Mg2Sc4SnSi3 (Amm2)

This crystal was modelled from MgSc2Ge2 (P4/mbm; itself a constructed crystal) by replacing Ge by Sn, then replacing 75% of the Sn by Si in an ordered pattern.

VASP relaxed the cell in r2SCAN, with PBE PAW potentials (Mg, Si, Sc_sv, Sn_d), a 450 eV cutoff, Gaussian smearing of 0.1 eV. A copy was also relaxed with PBEsol (GPAW) and the machine-learned potential PET-OMat-S.

Computing times, on virtual CPUs of a shared Intel Xeon server
Method | k-points | One run
r2SCAN (VASP) | 5×5×8 | not given
PBEsol (GPAW) | 5×5×8 | 3.8 min on 6 CPUs
SCAN+rVV10 (VASP) | 5×5×8 | not given
PET-OMat-S | n/a | under 1 s on 1 CPU
One run is the wall time to compute the 10-atom cell from scratch, at fixed geometry with those k-points, plus any analysis of its bands, orbitals and charges, which differs between methods.

Optical values are for the mean permittivity over polarisations, from direct transitions, broadened by 0.1 eV or more, and lack excitons, local fields and phonons. They have a k-mesh of their own (8×8×12), which can leave them a few per cent off. Free electrons have Gaussian fillings of 0.2 eV here, and an assumed damping of 0.1 eV. In tests on known metals, the reflectance of orange or red light was typically 5 points off, but up to 30 in coloured ones such as copper and gold. In tests on known crystals, the index and extinction at 193 nm were typically 0.1 off, and at times 0.6.

data_Mg2Sc4SnSi3
_symmetry_space_group_name_H-M 'Amm2'
_symmetry_Int_Tables_number 38
_cell_length_a 3.989
_cell_length_b 9.901
_cell_length_c 10.028
_cell_angle_alpha 90
_cell_angle_beta 90
_cell_angle_gamma 90
loop_
_atom_site_label
_atom_site_fract_x
_atom_site_fract_y
_atom_site_fract_z
Mg1 0.5 0.2555 0.2484
Sc1 0 0.3156 0.0071
Sc2 0 0 0.8244
Sc3 0 0 0.1632
Si1 0.5 0.3802 0.4981
Si2 0.5 0 0.6302
Sn1 0.5 0 0.375

Property | r2SCAN | PBEsol | PET-OMat-S
Formation energy (eV/atom) | −0.654 | −0.664 | −0.599
Volume per atom (Å³) | 19.81 | 19.24 | 19.89
Reflectance at 589 nm (%) | 52.6 | 52.1 | n/a
Refractive index at 589 nm | 3.22 | 2.93 | n/a
Extinction coefficient at 193 nm | 2.39 | 2.39 | n/a
Bulk modulus (GPa) | n/a | n/a | 81

It has no band gap in r2SCAN, and the states at the Fermi level are mainly Sc d.

At 0 K, PET-OMat-S finds no imaginary vibration in a supercell of 20 atoms. Its r2SCAN energy of mixing from MgSc2Sn2 and MgSc2Si2 in the P4/mbm structure is +26 meV/atom.